Relaxed structures from a DFT study of a recoiling Mg atom in MgO (Fm-3m); bonded to 6 O, 184-atom cell at 0 K, 8° from pointing at a bonded neighbour, on a line that passes 0.3 Å from the O atom 2.1 Å ahead

They can include metastable forms, forms that only their symmetry keeps from distorting, and reference structures, such as a clean host or a free molecule. Many lattices were held, and may come from another functional. Learned potentials proposed many of the starting structures, and made any amorphous part.

A supercell after a recoil (92 Mg and 92 O atoms), relaxed in r2SCAN:
184
Lattice="-10.4877 4.1951 6.2926 2.0975 2.0975 12.5853 0 12.5853 4.1951" pbc="T T T"
O -2.123 2.122 1.868
Mg -0.025 2.126 1.87
O -0.033 4.216 1.865
O -4.233 2.122 3.974
Mg -2.114 2.125 3.953
O -0.024 2.123 3.961
Mg -4.219 4.222 3.983
O -2.123 4.215 3.963
Mg -0.032 4.217 3.962
Mg -2.131 6.313 3.964
O -0.051 6.295 3.962
O -2.133 8.411 3.961
Mg -0.055 8.382 3.959
O -0.07 10.503 3.97
O -2.085 2.127 6.062
Mg -0.02 2.126 6.059
O -8.401 4.213 6.071
O -0.019 4.225 6.063
O -4.141 4.302 6.072
Mg -2.096 4.252 6.071
Mg -6.299 4.368 6.077
Mg -8.428 6.328 6.06
Mg -4.19 6.346 6.069
O -2.102 6.342 6.066
Mg -0.021 6.325 6.064
O -6.315 6.357 6.062
Mg -6.319 8.418 6.054
O -4.216 8.421 6.061
Mg -2.119 8.422 6.064
O -0.029 8.422 6.065
Mg -4.221 10.511 6.059
O -2.127 10.515 6.066
Mg -0.039 10.512 6.077
Mg -2.128 12.61 6.067
O -0.024 12.611 6.065
Mg -6.336 14.686 8.011
O -8.43 10.493 8.146
Mg -6.326 10.489 8.13
O -6.33 12.532 8.079
Mg -8.432 12.593 8.145
O -0.027 2.126 8.156
Mg -8.396 4.227 8.166
Mg -4.207 4.236 8.173
O -2.103 4.235 8.172
Mg -0.019 4.226 8.165
O -6.307 4.302 8.242
O -8.418 6.325 8.158
Mg -6.311 6.345 8.187
O -4.209 6.341 8.172
Mg -2.116 6.328 8.167
O -0.021 6.324 8.163
Mg -8.422 8.413 8.155
O -6.318 8.418 8.158
Mg -4.215 8.421 8.163
O -2.119 8.424 8.164
Mg -0.026 8.416 8.159
O -4.22 10.509 8.16
Mg -2.127 10.515 8.16
O -0.028 10.515 8.16
Mg -4.239 12.607 8.155
O -2.127 12.614 8.16
Mg -0.026 12.613 8.158
O -6.738 14.307 9.851
Mg -8.448 10.489 10.249
O -8.5 12.532 10.246
Mg -6.337 12.467 10.239
O -0.032 12.609 10.249
Mg -8.573 14.695 10.244
O -4.21 4.233 10.278
Mg -2.118 4.23 10.264
O -0.025 4.231 10.261
Mg -6.314 4.252 10.283
Mg -8.417 6.323 10.257
O -6.318 6.343 10.279
Mg -4.215 6.328 10.264
O -2.12 6.326 10.263
Mg -0.027 6.324 10.257
O -8.422 8.412 10.255
Mg -6.319 8.416 10.262
O -4.218 8.421 10.262
Mg -2.123 8.418 10.259
O -0.027 8.417 10.255
O -6.322 10.479 10.254
Mg -4.212 10.506 10.256
O -2.126 10.515 10.256
Mg -0.03 10.511 10.257
O -4.23 12.622 10.256
Mg -2.114 12.602 10.256
Mg -4.07 14.723 10.269
O -5.905 15.114 10.663
O -0.035 10.508 12.348
Mg -8.419 12.611 12.336
O -6.319 12.623 12.345
Mg -0.034 12.609 12.347
O -8.408 14.711 12.347
Mg 2.059 2.135 12.373
Mg -4.218 4.226 12.351
O -2.118 4.225 12.358
Mg -0.024 4.223 12.353
O -8.419 6.322 12.351
Mg -6.318 6.329 12.356
O -4.218 6.325 12.356
Mg -2.122 6.321 12.356
O -0.027 6.319 12.355
Mg -8.417 8.419 12.351
O -6.32 8.421 12.359
Mg -4.221 8.419 12.354
O -2.126 8.417 12.355
Mg -0.031 8.414 12.352
O -8.415 10.511 12.354
Mg -6.321 10.505 12.364
O -4.225 10.519 12.351
Mg -2.128 10.515 12.355
Mg -4.22 12.631 12.356
O -2.121 12.61 12.351
O -4.141 14.72 12.436
Mg -2.1 14.718 12.383
Mg -6.303 14.727 12.502
O -4.225 4.218 14.413
Mg -2.113 4.221 14.443
Mg -8.421 6.319 14.432
O -6.314 6.322 14.44
Mg -4.218 6.33 14.44
O -8.415 8.422 14.446
O -4.221 8.417 14.45
O -0.035 8.41 14.449
Mg -8.418 10.518 14.448
Mg -4.22 10.515 14.447
O -2.129 10.512 14.448
Mg -0.038 10.504 14.445
O -8.415 12.613 14.447
O -0.04 12.601 14.445
O -2.126 6.316 14.457
Mg -0.029 6.319 14.453
Mg -6.323 8.414 14.454
Mg -2.124 8.414 14.451
O -6.319 10.513 14.451
Mg -6.319 12.601 14.461
O -4.223 12.608 14.456
Mg -2.126 12.608 14.45
Mg -8.428 14.708 14.461
O -6.318 14.711 14.49
Mg -4.191 14.715 14.477
O -2.101 14.711 14.475
Mg -0.032 14.71 14.459
O -8.421 16.807 14.457
Mg -6.307 6.301 16.548
Mg -8.414 8.432 16.548
O -6.31 8.419 16.55
Mg -4.217 8.429 16.536
O -2.127 8.421 16.546
O -8.416 10.514 16.547
Mg -6.318 10.515 16.548
O -4.221 10.512 16.541
Mg -2.124 10.514 16.546
Mg -8.419 12.609 16.546
O -6.323 12.604 16.546
Mg -4.221 12.602 16.542
O -2.124 12.609 16.548
Mg -0.036 12.61 16.546
O -8.425 14.704 16.544
O -4.217 14.704 16.548
Mg -8.428 16.803 16.539
O -6.325 16.811 16.548
O -4.221 6.308 16.559
Mg -6.324 14.704 16.552
Mg -2.118 14.71 16.556
O -0.031 14.71 16.562
Mg -8.421 10.517 18.648
O -6.324 10.511 18.643
O -8.424 12.606 18.64
Mg -6.327 12.602 18.639
O -4.223 12.587 18.622
Mg -8.428 14.698 18.636
O -6.332 14.695 18.625
Mg -4.228 14.678 18.621
O -2.123 14.708 18.643
O -8.444 16.797 18.614
Mg -6.353 16.802 18.62
O -8.417 8.423 18.654
Mg -8.427 12.602 20.738
O -8.44 14.693 20.731
Mg -8.445 16.778 20.712
O -6.399 16.791 20.66
